Relaxed structures from a DFT study of Pt(MeCp) adsorbed on Si-terminated PtSi(011) (axes b < a < c)

They can include metastable forms and reference structures, such as a clean host or a free molecule. Learned potentials proposed many of the starting structures, and made any amorphous part.

A slab (C6H7Pt49Si48), relaxed in rev-vdW-DF2 with the first 48 atoms held:
110
Lattice="13.2958 0 0 -5.9615 11.8844 0 0 0 25" pbc="T T F"
Si 6.135 1.099 6
Si 12.101 1.52 6
Si 1.321 4.07 6
Si 7.286 4.491 6
Si -3.494 7.041 6
Si 2.472 7.462 6
Si 4.988 10.012 6
Si -2.342 10.433 6
Pt 3.877 0.831 6.859
Pt 8.06 2.352 6.859
Pt -0.938 3.802 6.859
Pt 3.245 5.323 6.859
Pt 7.544 6.773 6.859
Pt -1.569 8.294 6.859
Pt 2.729 9.744 6.859
Pt 6.912 11.265 6.859
Pt 10.164 0.376 7.21
Pt 1.167 1.826 7.21
Pt 5.35 3.347 7.21
Pt 9.648 4.797 7.21
Pt 0.535 6.318 7.21
Pt 4.834 7.768 7.21
Pt -4.279 9.289 7.21
Pt 0.019 10.739 7.21
Si 7.906 0.108 8.069
Si 10.422 2.658 8.069
Si 3.091 3.079 8.069
Si 5.607 5.629 8.069
Si -1.723 6.051 8.069
Si 0.793 8.601 8.069
Si 6.758 9.022 8.069
Si -4.021 11.572 8.069
Si 4.608 0.151 9.099
Si 7.124 2.701 9.099
Si -0.206 3.122 9.099
Si 2.31 5.672 9.099
Si 8.275 6.093 9.099
Si -2.505 8.643 9.099
Si 3.461 9.065 9.099
Si 5.977 11.615 9.099
Pt 0.567 0.984 9.958
Pt 4.866 2.433 9.958
Pt 9.049 3.955 9.958
Pt 0.051 5.405 9.958
Pt 4.234 6.926 9.958
Pt 8.533 8.376 9.958
Pt -0.58 9.897 9.958
Pt 3.719 11.347 9.958
Pt 11.171 1.959 10.247
Pt 2.142 3.471 10.212
Pt 6.958 0.466 10.257
Pt 6.357 4.927 10.293
Pt -2.679 6.425 10.274
Pt 1.538 7.907 10.258
Pt 5.811 9.386 10.278
Pt -3.28 10.863 10.262
Si 2.905 1.281 11.008
Si 8.936 1.638 11.125
Si -2.006 4.277 11.109
Si 4.128 4.618 11.132
Si 6.515 7.24 11.126
Si -0.694 7.583 11.14
Si 1.715 10.204 11.116
Si 7.795 10.543 11.174
Si -0.477 1.209 12.321
Si 5.56 1.616 12.288
Si 8.015 4.197 12.313
Si 0.681 4.594 12.254
Si 3.273 7.156 12.29
Si 9.194 7.611 12.3
Si -1.56 10.059 12.285
Si 4.43 10.542 12.296
Pt 1.587 2.384 12.762
Pt 10.497 0.941 13.036
Pt 0.935 6.913 12.976
Pt 0.431 11.299 13.023
Pt 3.639 0.355 13.078
Pt 9.974 5.431 13.085
Pt 5.24 8.383 13.068
Pt -3.901 9.876 13.126
Pt 7.838 1.897 13.223
Pt -1.362 3.353 13.164
Pt 5.696 3.87 13.165
Pt 3.057 4.857 13.241
Pt 7.232 6.367 13.214
Pt 2.471 9.322 13.192
Pt -1.774 7.817 13.263
Pt 6.744 10.861 13.316
Si 1.436 0.325 14.118
Si 3.662 2.599 14.125
Si 0.194 9.044 14.146
Si 9.732 3.169 14.187
Si -1.063 5.662 14.209
Si 4.966 6.104 14.164
Si 7.501 8.66 14.205
Si 2.668 11.61 14.18
Pt 0.797 4.258 14.786
H 12.181 0.798 15.876
C 1.778 1.2 15.93
C 2.912 2.287 15.912
C 2.206 3.564 16.335
H 2.066 0.303 16.508
C 0.609 1.87 16.526
H 3.71 2.009 16.622
H 2.783 4.396 16.742
C 12.637 1.165 16.819
C 0.878 3.227 16.785
H 11.909 1.813 17.323
H 12.816 0.265 17.431
H 0.24 3.852 17.413

A slab (C6H7Pt49Si48), relaxed in rev-vdW-DF2 with the first 48 atoms held:
110
Lattice="13.2958 0 0 -5.9615 11.8844 0 0 0 25" pbc="T T F"
Si 6.135 1.099 6
Si 12.101 1.52 6
Si 1.321 4.07 6
Si 7.286 4.491 6
Si -3.494 7.041 6
Si 2.472 7.462 6
Si 4.988 10.012 6
Si -2.342 10.433 6
Pt 3.877 0.831 6.859
Pt 8.06 2.352 6.859
Pt -0.938 3.802 6.859
Pt 3.245 5.323 6.859
Pt 7.544 6.773 6.859
Pt -1.569 8.294 6.859
Pt 2.729 9.744 6.859
Pt 6.912 11.265 6.859
Pt 10.164 0.376 7.21
Pt 1.167 1.826 7.21
Pt 5.35 3.347 7.21
Pt 9.648 4.797 7.21
Pt 0.535 6.318 7.21
Pt 4.834 7.768 7.21
Pt -4.279 9.289 7.21
Pt 0.019 10.739 7.21
Si 7.906 0.108 8.069
Si 10.422 2.658 8.069
Si 3.091 3.079 8.069
Si 5.607 5.629 8.069
Si -1.723 6.051 8.069
Si 0.793 8.601 8.069
Si 6.758 9.022 8.069
Si -4.021 11.572 8.069
Si 4.608 0.151 9.099
Si 7.124 2.701 9.099
Si -0.206 3.122 9.099
Si 2.31 5.672 9.099
Si 8.275 6.093 9.099
Si -2.505 8.643 9.099
Si 3.461 9.065 9.099
Si 5.977 11.615 9.099
Pt 0.567 0.984 9.958
Pt 4.866 2.433 9.958
Pt 9.049 3.955 9.958
Pt 0.051 5.405 9.958
Pt 4.234 6.926 9.958
Pt 8.533 8.376 9.958
Pt -0.58 9.897 9.958
Pt 3.719 11.347 9.958
Pt 2.133 3.44 10.24
Pt 6.952 0.469 10.259
Pt 11.172 1.965 10.253
Pt 6.37 4.932 10.278
Pt -2.677 6.416 10.277
Pt 1.537 7.918 10.262
Pt 5.805 9.38 10.265
Pt -3.268 10.882 10.263
Si 2.879 1.286 11.094
Si 8.938 1.638 11.126
Si -1.983 4.273 11.134
Si 4.133 4.613 11.076
Si 6.515 7.241 11.118
Si -0.699 7.589 11.144
Si 1.705 10.216 11.121
Si 7.796 10.551 11.126
Si -0.449 1.204 12.3
Si 5.561 1.624 12.304
Si 8.052 4.192 12.302
Si 0.695 4.575 12.262
Si 3.272 7.175 12.269
Si 9.216 7.592 12.28
Si -1.553 10.107 12.3
Si 4.406 10.549 12.283
Pt 1.592 2.381 12.935
Pt 0.955 6.932 12.948
Pt 10.517 0.955 13.029
Pt -3.875 9.885 13.038
Pt 5.728 3.909 13.096
Pt 10.009 5.418 13.096
Pt 5.235 8.367 13.059
Pt 0.424 11.321 13.058
Pt 3.629 0.414 13.201
Pt 7.848 1.901 13.226
Pt -1.296 3.345 13.188
Pt 3.077 4.87 13.161
Pt 7.26 6.37 13.189
Pt 2.468 9.345 13.195
Pt 6.702 10.799 13.216
Pt -1.781 7.827 13.266
Si 1.33 0.179 14.084
Si 4.988 6.107 14.129
Si 0.194 9.026 14.125
Si 3.759 2.732 14.167
Si 9.777 3.149 14.174
Si 7.512 8.659 14.194
Si 2.685 11.625 14.187
Si -1.121 5.707 14.288
Pt 0.863 4.599 14.794
C 3.36 2.924 16.094
C 2.52 4.166 16.331
H 2.767 0.77 16.538
H -0.762 1.577 16.523
C 2.461 1.816 16.522
H 4.333 2.96 16.613
H 2.984 5.126 16.551
C 1.243 3.751 16.804
C 1.227 2.285 16.876
C 0.032 1.493 17.285
H 0.273 0.429 17.408
H 0.59 4.363 17.429
H -0.389 1.871 18.229

A slab (C6H7Pt49Si48), relaxed in rev-vdW-DF2 with the first 48 atoms held:
110
Lattice="13.2958 0 0 -5.9615 11.8844 0 0 0 25" pbc="T T F"
Si 6.135 1.099 6
Si 12.101 1.52 6
Si 1.321 4.07 6
Si 7.286 4.491 6
Si -3.494 7.041 6
Si 2.472 7.462 6
Si 4.988 10.012 6
Si -2.342 10.433 6
Pt 3.877 0.831 6.859
Pt 8.06 2.352 6.859
Pt -0.938 3.802 6.859
Pt 3.245 5.323 6.859
Pt 7.544 6.773 6.859
Pt -1.569 8.294 6.859
Pt 2.729 9.744 6.859
Pt 6.912 11.265 6.859
Pt 10.164 0.376 7.21
Pt 1.167 1.826 7.21
Pt 5.35 3.347 7.21
Pt 9.648 4.797 7.21
Pt 0.535 6.318 7.21
Pt 4.834 7.768 7.21
Pt -4.279 9.289 7.21
Pt 0.019 10.739 7.21
Si 7.906 0.108 8.069
Si 10.422 2.658 8.069
Si 3.091 3.079 8.069
Si 5.607 5.629 8.069
Si -1.723 6.051 8.069
Si 0.793 8.601 8.069
Si 6.758 9.022 8.069
Si -4.021 11.572 8.069
Si 4.608 0.151 9.099
Si 7.124 2.701 9.099
Si -0.206 3.122 9.099
Si 2.31 5.672 9.099
Si 8.275 6.093 9.099
Si -2.505 8.643 9.099
Si 3.461 9.065 9.099
Si 5.977 11.615 9.099
Pt 0.567 0.984 9.958
Pt 4.866 2.433 9.958
Pt 9.049 3.955 9.958
Pt 0.051 5.405 9.958
Pt 4.234 6.926 9.958
Pt 8.533 8.376 9.958
Pt -0.58 9.897 9.958
Pt 3.719 11.347 9.958
Pt 2.134 3.42 10.237
Pt 6.951 0.474 10.264
Pt 11.18 1.972 10.265
Pt 6.352 4.926 10.283
Pt -2.673 6.419 10.267
Pt 1.542 7.921 10.266
Pt 5.797 9.381 10.28
Pt -3.269 10.876 10.255
Si 2.857 1.279 11.116
Si 8.954 1.629 11.123
Si -1.973 4.273 11.125
Si 4.098 4.633 11.073
Si 6.532 7.246 11.099
Si -0.689 7.587 11.129
Si 1.694 10.222 11.135
Si 7.796 10.558 11.125
Si -0.439 1.218 12.289
Si 5.579 1.652 12.283
Si 8.111 4.195 12.275
Si 0.682 4.652 12.282
Si 3.194 7.212 12.271
Si 9.23 7.635 12.283
Si -1.56 10.171 12.3
Si 4.386 10.562 12.301
Pt 10.55 0.983 13.047
Pt 1.536 2.441 13.021
Pt 5.814 3.986 13.004
Pt -3.873 9.946 13.048
Pt 2.964 4.913 13.138
Pt 10.044 5.431 13.054
Pt 0.874 6.967 13.06
Pt 5.197 8.361 13.1
Pt 0.408 11.363 13.073
Pt 7.878 1.902 13.212
Pt -1.235 3.408 13.209
Pt 7.303 6.412 13.176
Pt -1.793 7.883 13.212
Pt 2.427 9.366 13.223
Pt 6.685 10.8 13.208
Pt 3.6 0.476 13.258
Si 3.809 2.778 13.999
Si 4.981 6.103 13.972
Si 1.285 0.178 14.158
Si 9.797 3.157 14.187
Si -1 5.71 14.178
Si 7.53 8.686 14.184
Si 0.146 9.117 14.206
Si 2.694 11.646 14.207
Pt 4.614 4.351 15.535
H 8.146 4.341 16.509
H 7.711 6.052 16.741
H 6.234 2.413 17.219
C 7.611 5.043 17.167
C 5.652 3.324 17.344
C 6.18 4.656 17.324
C 5.066 5.546 17.499
H 5.129 6.632 17.525
C 4.231 3.392 17.573
H 3.559 2.544 17.675
C 3.868 4.772 17.668
H 2.87 5.164 17.844
H 8.12 5.037 18.145
